Relaxed structures: amorphous Sn61Zn20Hf19 oxide

A learned potential made each cell by melting and quenching, and DFT then relaxed it at 0 K.

A cell of the glass, with its volume free (Hf7O65Sn22Zn7), relaxed in r2SCAN+rVV10:
101
Lattice="10.9046 0 0 0 10.9046 0 0 0 10.9046" pbc="T T T"
O 5.255 6.677 0.016
O 1.254 2.1 0.229
Sn 0.191 0.478 0.84
O 2.556 4.769 0.783
O 1.427 9.67 0.818
Sn 3.038 2.755 0.928
Sn 3.572 6.737 0.939
O 9.816 9.696 1.022
O 3.889 0.772 1.344
O 6.585 0.677 1.428
O 6.62 8.72 1.445
O 4.814 3.288 1.609
Sn 7.958 10.187 1.629
O 1.548 6.773 1.666
Zn 7.442 7.024 1.732
Hf 0.005 8.132 1.759
O 3.846 8.442 2.053
Sn 2.825 10.205 2.214
O 9.787 1.171 2.276
O 9.345 7.123 2.453
O 10.833 4.769 2.557
O 1.292 0.53 2.683
O 2.09 3.17 2.696
O 7.223 5.525 2.848
O 4.202 6.002 2.786
Zn 5.345 1.386 2.901
Zn 10.475 2.897 2.976
O 6.777 2.675 3.078
Sn 5.573 4.335 3.15
Hf 1.907 5.213 3.22
O 0.351 9.106 3.536
O 8.567 9.902 3.53
Sn 9.151 5.417 3.568
Hf 10.511 0.154 4.001
O 3.814 1.196 4.123
O 3.175 9.615 4.132
O 2.219 7.018 4.187
Hf 4.156 7.763 4.202
O 9.085 3.559 4.364
Sn 2.36 2.442 4.547
O 3.854 4.095 4.453
O 0.362 2 4.616
O 6.33 0.661 4.848
Sn 7.461 2.398 4.933
O 1.343 4.429 4.952
O 10.199 6.139 5.041
O 8.963 0.872 5.134
O 6.367 4.124 5.095
Sn 1.507 8.747 5.148
O 5.228 6.541 5.404
O 5.665 9.048 5.366
Hf 7.549 10.001 5.372
Zn 4.508 10.868 5.506
O 1.123 10.721 5.67
O 8.018 7.847 5.953
Zn 9.977 2.411 6.189
Sn 4.826 4.691 6.215
O 3.145 8.179 6.157
O 10.751 8.776 6.377
O 2.422 2.72 6.517
Sn 9.814 7.056 6.669
O 7.913 2.666 6.908
Sn 1.433 4.523 6.965
Sn 6.285 7.426 6.958
O 3.253 5.457 7.166
O 7.717 10.439 7.235
O 4.07 0.41 7.347
O 0.898 6.447 7.402
O 4.947 3.111 7.537
O 10.613 3.664 7.527
O 6.281 5.416 7.554
Sn 0.596 10.452 7.647
O 10.108 1.08 7.716
Hf 2.738 7.302 7.979
Sn 3.288 2.067 8.19
Sn 6.773 3.438 8.329
O 4.726 7.922 8.313
O 1.996 9.166 8.334
Zn 3.893 9.813 8.443
O 9.318 6.527 8.472
O 7.244 8.155 8.581
O 1.584 1.021 8.696
Sn 8.519 0.331 8.849
O 1.983 3.698 8.903
O 10.048 9.706 8.901
O 6.797 1.426 9.26
Sn 0.233 2.58 9.251
Sn 9.121 8.159 9.674
Zn 8.726 5.282 9.936
O 7.483 3.941 10.02
O 2.523 6.789 9.996
O 4.093 2.167 10.067
O 4.906 9.957 10.125
Hf 6.13 8.299 10.244
O 9.848 1.281 10.267
O 10.497 4.357 10.271
O 7.807 9.894 10.341
Sn 5.489 0.859 10.703
Sn 0.995 5.658 10.682
O 10.676 7.299 10.742
O 7.927 6.981 10.753

A cell of the glass, with its volume free (Hf7O65Sn22Zn7), relaxed in r2SCAN+rVV10:
101
Lattice="10.8105 0 0 0 10.8105 0 0 0 10.8105" pbc="T T T"
O 0.471 8.348 0.041
Hf 7.99 3.382 0.187
O 3.231 7.154 0.199
O 8.959 9.422 0.27
O 3.42 1.526 0.641
Sn 7.303 10.455 0.605
O 8.339 1.402 0.688
O 7.398 5.465 0.83
O 1.399 0.077 1.118
O 1.171 3.026 1.18
O 4.573 4.406 1.155
Sn 1.307 6.864 1.153
Sn 5.032 2.429 1.361
Sn 10.539 9.856 1.374
O 6.202 8.981 1.524
O 10.346 5.988 1.635
Sn 4.19 8.462 1.57
O 6.775 3.298 1.968
O 9.211 3.379 1.983
O 6.383 0.7 2.181
O 2.28 8.284 2.344
Sn 2.112 1.624 2.395
Sn 6.018 5.267 2.369
Sn 0.169 4.208 2.531
O 1.892 5.459 2.6
O 4.777 6.841 2.598
O 9.521 0.164 2.776
Hf 8.203 1.805 2.863
O 10.558 8.593 2.869
O 3.932 2.242 3.077
Zn 9.465 6.829 3.094
O 4.18 9.845 3.131
Sn 6.192 9.839 3.492
O 7.833 8.608 3.566
O 0.978 2.747 3.715
O 7.462 5.768 3.885
O 1.768 0.398 4.026
O 4.845 4.736 4.006
Sn 3.185 5.756 4.003
O 10.172 5.032 4.18
Sn 2.414 9.311 4.158
O 6.887 2.859 4.292
O 7.574 0.23 4.458
Hf 9.534 9.539 4.477
O 9.279 2.413 4.624
Zn 4.766 2.985 4.789
O 3.299 7.541 4.779
Sn 8.465 4.268 4.946
O 9.479 7.443 4.969
O 5.81 8.68 5.089
Sn 7.471 7.419 5.299
O 0.774 8.819 5.251
Hf 0.353 1.792 5.491
O 1.903 5.392 5.579
O 10.052 0.177 5.667
O 5.149 1.307 5.8
Sn 7.212 1.61 5.874
Zn 0.08 6.369 5.923
O 3.252 9.707 6.089
O 2.297 2.584 6.235
Sn 4.488 7.897 6.347
O 8.154 9.031 6.387
O 9.123 5.462 6.538
O 6.145 6.542 6.549
O 4.491 4.055 6.641
Hf 3.377 0.908 6.697
O 7.572 3.458 6.671
O 1.352 0.48 6.958
O 10.114 2.491 7.178
Sn 2.605 4.417 7.213
Sn 1.04 9.33 7.193
Zn 6.129 4.679 7.338
O 7.242 0.811 7.67
O 3.351 6.926 7.713
O 0.32 7.509 7.662
O 5.244 8.973 7.906
Sn 7.152 9.626 7.978
Sn 9.452 4.274 8.091
O 0.717 4.509 8.104
Zn 10.581 1.018 8.343
O 10.258 9.909 8.473
O 3.92 0.945 8.578
O 2.326 9.41 8.807
Zn 5.761 1.362 8.998
O 7.427 4.501 9.005
O 7.949 8.131 9.032
O 3.039 3.915 9.14
Sn 10.012 8.037 9.282
Hf 3.928 8.064 9.283
O 1.219 1.53 9.546
O 9.391 6.126 9.525
O 6.432 10.43 9.703
Sn 7.361 6.361 9.846
O 5.442 6.756 9.774
O 9.783 3.386 9.895
Hf 1.131 3.56 9.982
Sn 2.629 0.23 10.102
O 6.154 2.515 10.436
Zn 3.623 5.203 10.525
O 1.499 5.369 10.694
O 3.959 9.633 10.742

A cell of the glass, with its volume free (Hf7O65Sn22Zn7), relaxed in r2SCAN+rVV10:
101
Lattice="10.8031 0 0 0 10.8031 0 0 0 10.8031" pbc="T T T"
Hf 4.043 0.454 0.248
O 0.069 10.391 0.179
O 10.32 2.104 0.47
Sn 9.946 8.673 0.508
Sn 8.217 2.246 0.63
Sn 2.114 6.437 0.594
O 4.21 2.388 0.743
Zn 8.391 5.562 0.858
Sn 5.186 6.874 0.999
Sn 0.936 0.932 1.339
O 6.717 3.411 1.299
O 0.931 7.953 1.258
Zn 7.149 9.705 1.321
O 5.392 10.73 1.696
O 3.406 7.626 1.796
O 2.596 10.575 1.83
O 7.802 0.886 2.04
Sn 3.503 3.62 2.05
O 2.135 5.101 2.114
O 6.384 7.993 2.06
O 8.96 9.278 2.072
O 1.792 2.467 2.318
O 4.984 5.152 2.302
O 8.301 5.404 2.716
Sn 2.139 8.9 2.744
O 10.782 0.549 3.051
Sn 6.637 4.349 3.132
Sn 6.156 0.842 3.36
O 9.814 3.225 3.57
O 4.359 2.793 3.697
O 0.414 8.746 3.688
Zn 6.976 7.515 3.826
Zn 2.312 5.685 3.937
Sn 0.689 2.241 4.005
Hf 9.361 9.796 3.991
O 6.98 2.588 4.146
Zn 9.393 6.094 4.214
O 7.267 10.186 4.326
O 8.754 7.895 4.443
O 1.787 3.801 4.722
O 6.714 5.568 4.711
O 0.633 6.246 4.676
O 2.729 8.833 4.781
O 4.909 0.081 4.863
O 3.817 5.407 5.069
O 1.683 0.821 5.19
O 9.285 0.783 5.245
Sn 8.764 2.752 5.192
O 5.762 7.947 5.343
Hf 3.705 3.386 5.578
Sn 0.917 8.113 5.617
O 9.355 4.871 5.85
O 10.278 9.459 5.914
Sn 3.225 10.602 5.984
O 10.728 2.608 6.08
Sn 5.402 6.103 6.149
Sn 6.253 9.713 6.112
Sn 0.607 4.605 6.347
O 5.382 3.894 6.52
Hf 0.051 0.524 6.562
O 3.836 1.709 6.827
O 7.898 2.938 6.953
O 0.879 6.62 7.068
O 6.762 0.609 7.195
O 2.381 4.016 7.244
O 1.681 9.647 7.171
O 4.46 9.576 7.227
O 4.032 6.661 7.551
Sn 8.269 4.803 7.7
O 6.743 6.214 7.663
O 7.318 8.954 7.76
Hf 5.985 2.454 7.957
O 1.387 1.224 8.054
O 9.917 0.195 8.329
O 10.425 4.43 8.273
O 9.014 6.589 8.32
Sn 2.911 2.325 8.743
Zn 3.308 5.233 8.716
Sn 3.826 8.272 8.674
Sn 7.994 10.65 8.677
Sn 0.115 6.694 8.898
O 4.457 3.612 8.952
O 6.965 3.872 8.965
Hf 1.143 10.339 9.235
O 4.644 1.1 9.255
Hf 7.364 7.471 9.313
O 2.223 6.997 9.394
O 10.781 8.598 9.355
O 7.446 1.416 9.767
O 2.988 9.654 9.825
O 1.965 3.69 9.937
O 5.363 8.101 9.964
Sn 0.026 3.732 10.168
O 7.974 9.386 10.266
O 2.097 1.074 10.439
Zn 5.697 4.172 10.468
O 8.923 4.019 10.633
O 0.348 5.686 10.67
O 6.634 5.98 10.686
O 8.901 7.131 10.739
O 3.905 5.614 10.787

A cell of the glass, with its volume free (Hf6O64Sn22Zn8), relaxed in r2SCAN+rVV10:
100
Lattice="10.7632 0 0 0 10.7632 0 0 0 10.7632" pbc="T T T"
O 9.765 8.217 0.035
O 3.968 9.044 0.003
O 9.228 5.614 0.075
O 6.8 4.414 0.165
Sn 3.206 2.355 0.298
O 5.775 7.021 0.332
Hf 4.939 5.05 0.392
Sn 10.665 2.025 0.512
Sn 7.853 7.146 0.518
Hf 5.707 10.17 0.632
O 4.004 0.642 0.802
O 2.924 4.319 0.765
Hf 7.048 2.525 0.966
O 7.545 9.098 1.23
O 0.982 6.437 1.323
O 5.084 3.137 1.427
O 1.655 1.496 1.516
Hf 2.561 10.043 1.538
O 0.14 3.762 1.574
Sn 9.432 9.758 1.58
O 0.629 9.353 1.89
O 6.522 0.801 1.987
Zn 9.176 4.711 1.969
O 9.759 0.919 2.159
Sn 1.747 4.73 2.23
O 7.726 6.14 2.213
O 4.614 5.675 2.431
O 2.74 8.173 2.405
O 4.921 9.589 2.554
O 8.048 3.122 2.667
Sn 0.74 7.573 3.05
Sn 4.525 7.571 3.118
Zn 4.78 3.818 3.185
O 9.375 8.498 3.185
O 2.472 0.017 3.527
Zn 1.511 1.734 3.557
O 10.023 6.005 3.561
Sn 5.889 0.242 3.798
O 2.853 3.316 3.77
O 1.854 5.923 3.754
Sn 9.062 1.832 3.851
Sn 8.175 6.893 4.005
O 6.321 7.8 4.09
O 7.828 0.134 4.223
O 5.268 2.131 4.226
O 0.043 2.891 4.151
Zn 0.339 4.742 4.654
O 0.927 8.566 4.816
O 3.725 8.001 4.941
Zn 9.352 9.592 4.88
O 7.647 5.335 5.097
O 10.224 0.491 5.169
Hf 2.602 9.703 5.224
O 4.815 10.279 5.432
Sn 3.808 2.711 5.538
O 8.382 2.492 5.662
O 8.876 7.911 5.674
O 5.005 4.405 5.93
Zn 5.443 8.147 5.853
O 2.603 1.059 6.024
O 0.98 5.625 6.22
Hf 7.171 3.971 6.325
Zn 0.988 7.525 6.577
Sn 9.711 1.424 6.844
O 5.234 2.156 7.004
O 0.337 2.83 7.142
O 2.011 9.138 7.146
O 6.484 7.296 7.154
Sn 5.097 0.206 7.34
O 2.853 3.425 7.286
O 6.958 10.488 7.25
O 8.849 4.623 7.583
Sn 8.457 7.458 7.553
Sn 0.058 4.765 7.699
Sn 1.897 1.688 7.918
O 4.52 8.837 7.922
O 0.351 0.342 7.989
Sn 4.59 4.184 8.017
O 10.289 6.873 8.077
O 6.544 4.334 8.183
O 9.092 9.329 8.246
O 8.549 1.723 8.348
O 3.5 0.492 8.567
Sn 7.819 0.029 9.045
Sn 5.671 7.542 9.045
Sn 2.906 9.286 9.056
O 4.432 5.909 9.163
O 7.621 6.9 9.297
O 0.935 4.909 9.425
O 1.346 7.98 9.402
Sn 10.753 9.583 9.381
Zn 8.17 4.339 9.48
O 6.465 9.349 9.662
O 1.506 2.262 9.836
O 4.415 3.319 9.786
O 6.597 1.018 10.313
Sn 0.186 6.527 10.272
O 1.636 10.309 10.337
O 9.593 0.099 10.5
O 8.898 2.8 10.758

A cell of the glass, with its volume free (Hf7O65Sn22Zn7), relaxed in r2SCAN+rVV10:
101
Lattice="10.6521 0 0 0 10.6521 0 0 0 10.6521" pbc="T T T"
Sn 7.769 3.905 0.13
O 8.462 8.209 0.078
O 10.621 6.305 0.414
O 5.212 6.642 0.44
Sn 9.551 9.924 0.419
O 7.794 0.333 0.597
O 2.937 8.978 0.57
O 1.912 1.687 0.915
O 9.689 3.615 0.895
Sn 3.932 2.013 0.999
O 4.735 3.908 0.966
O 5.164 0.496 1.222
O 7.863 5.612 1.163
Hf 6.889 7.567 1.222
Hf 1.445 7.811 1.211
O 6.914 2.908 1.773
Zn 4.077 9.599 1.914
O 9.821 0.586 1.975
Sn 9.809 5.438 2.023
O 10.626 8.931 1.999
Sn 0.223 2.221 2.286
Sn 7.815 1.135 2.48
O 0.816 4.049 2.713
O 5.483 8.32 2.686
O 0.782 6.523 2.827
O 8.444 7.359 2.795
O 4.069 2.504 3.01
Sn 5.525 3.952 2.966
O 7.691 9.763 2.974
O 2.921 8.029 3.063
O 3.765 5.253 3.259
O 6.183 5.822 3.325
O 9.103 2.327 3.506
O 1.276 1.259 3.715
Hf 9.553 8.923 3.72
O 3.875 10.486 3.726
O 8.987 4.97 3.781
O 6.41 1.074 3.982
Sn 1.841 5.231 4.016
Hf 4.599 6.941 4.141
Hf 5.944 9.758 4.12
Hf 3.06 1.641 4.532
Sn 7.759 6.392 4.517
O 6.599 3.478 4.649
Sn 2.493 9.106 4.74
O 0.629 8.547 4.899
O 6.455 7.849 5.004
O 9.31 10.448 4.969
Sn 8.743 3.487 5.107
O 2.491 3.582 5.177
O 2.752 6.685 5.253
O 9.117 7.592 5.295
Zn 0.194 0.813 5.439
O 4.346 8.722 5.504
O 0.462 5.378 5.619
O 10.507 2.766 5.731
O 2.173 0.108 5.888
Sn 6.293 1.863 5.93
O 6.658 10.237 6.043
O 4.386 1.456 6.058
O 5.026 5.962 6.148
O 7.989 5.146 6.164
Sn 0.002 7.164 6.51
O 8.186 2.096 6.564
Zn 8.605 9.971 6.721
Sn 1.187 3.728 6.763
Sn 5.77 8.729 7.136
Sn 3.344 6.496 7.205
O 5.892 3.316 7.31
O 10.492 0.574 7.44
O 1.704 8.014 7.363
Zn 3.477 0.451 7.523
Sn 6.451 5.27 7.548
O 9.734 8.645 7.655
O 2.452 2.481 7.804
O 1.956 5.242 7.836
O 7.021 7.321 7.786
O 4.276 7.871 8.221
O 5.152 10.323 8.239
Zn 4.269 3.098 8.259
O 10.135 6.16 8.27
Sn 0.764 9.586 8.338
Sn 9.044 1.647 8.461
O 0.024 3.312 8.62
O 4.501 5.112 8.62
O 7.882 10.633 8.56
O 2.219 0.142 8.971
Zn 8.614 7.216 9.031
O 7.558 5.172 9.218
Sn 0.766 5.288 9.55
Sn 1.442 1.964 9.56
O 7.51 2.364 9.564
O 4.538 1.827 9.734
Hf 6.206 0.314 9.913
O 10.296 0.999 9.992
Zn 4.308 8.322 10.082
O 2.179 3.931 10.233
O 0.425 8.913 10.181
O 2.351 6.552 10.319
Sn 3.88 5.3 10.518
O 6.034 9.058 10.562

A cell of the glass, with its volume free (Hf7O65Sn22Zn7), relaxed in r2SCAN+rVV10:
101
Lattice="10.8076 0 0 0 10.8076 0 0 0 10.8076" pbc="T T T"
O 1.647 6.059 0.044
O 2.958 8.609 0.037
O 0.079 1.974 0.112
O 2.837 3.327 0.122
Sn 6.836 3.669 0.335
Zn 3.923 6.874 0.306
O 2.697 0.55 0.591
Zn 6.815 0.522 0.642
O 8.881 3.402 0.693
O 8.624 9.003 0.75
Hf 7.665 7.211 0.863
O 5.25 10.21 0.883
Zn 3.933 2.023 1.17
O 5.931 2.143 1.287
Sn 2.055 4.65 1.397
O 5.786 7.406 1.43
O 0.472 8.187 1.415
O 3.887 5.488 1.633
O 8.364 0.931 1.811
Hf 1.695 9.934 1.86
Sn 10.042 2.254 1.988
O 9.008 6.248 2.053
O 6.728 4.43 2.27
Sn 5.111 9.008 2.429
O 0.696 3.598 2.527
O 3.191 8.658 2.504
O 10.756 0.245 2.726
Sn 8.93 10.035 2.671
O 3.758 3.194 2.789
Sn 10.68 7.19 3.002
O 6.963 9.597 2.978
Zn 6.975 2.085 3.072
O 1.61 5.999 3.098
Hf 4.976 4.896 3.224
O 2.474 0.495 3.368
O 8.757 2.988 3.408
Sn 8.326 4.967 3.572
O 9.239 8.373 3.708
O 5.539 0.956 3.84
O 1.076 8.839 3.784
O 6.652 6.095 4.05
Zn 2.701 7.669 4.219
O 10.12 5.724 4.337
Sn 3.804 1.949 4.394
O 4.114 6.301 4.407
O 4.914 8.983 4.45
O 8.413 0.133 4.735
Sn 1.187 4.808 4.722
O 5.399 3.478 4.786
Sn 6.505 10.277 4.919
Hf 1.288 10.613 4.912
O 2.455 3.317 5.167
Sn 5.632 7.198 5.418
O 8.116 4.422 5.549
Zn 8.928 8.402 5.692
O 0.196 1.286 5.764
O 7.066 8.477 5.816
O 3.004 0.752 5.879
O 1.795 6.522 5.894
O 10.499 9.567 6.081
O 0.156 4.007 6.211
O 2.162 9.219 6.155
O 5.568 0.2 6.513
Sn 6.472 3.739 6.497
Sn 9.314 0.609 6.589
Zn 1.435 2.592 6.756
O 9.788 6.952 6.788
O 4.316 7.997 6.766
O 5.473 5.702 6.9
O 7.728 1.892 6.961
Hf 9.455 5.013 7.028
Sn 0.674 8.044 7.029
Sn 3.824 9.999 7.051
O 8.356 9.928 7.511
O 5.217 2.686 7.607
Sn 3.418 6.393 7.568
O 2.994 4.55 7.875
O 7.58 4.808 7.938
Sn 6.314 1.031 8.341
O 1.921 7.413 8.444
O 2.002 2.185 8.533
O 10.133 1.046 8.558
O 5.148 9.861 8.625
O 10.101 4.247 8.722
O 2.504 10.331 8.659
O 10.455 8.406 8.938
Sn 6.315 5.951 8.97
Hf 3.737 3.2 9.102
O 4.558 6.82 9.269
Hf 8.608 9.271 9.348
O 7.421 2.537 9.534
O 7.437 7.691 9.535
Sn 9.421 2.693 9.647
O 7.426 0.029 9.74
Sn 1.159 0.776 9.653
O 4.688 1.384 9.701
O 5.318 4.317 9.903
Sn 3.964 10.259 10.154
Sn 1.107 7.936 10.287
O 7.441 5.529 10.626
O 0.636 10.018 10.759
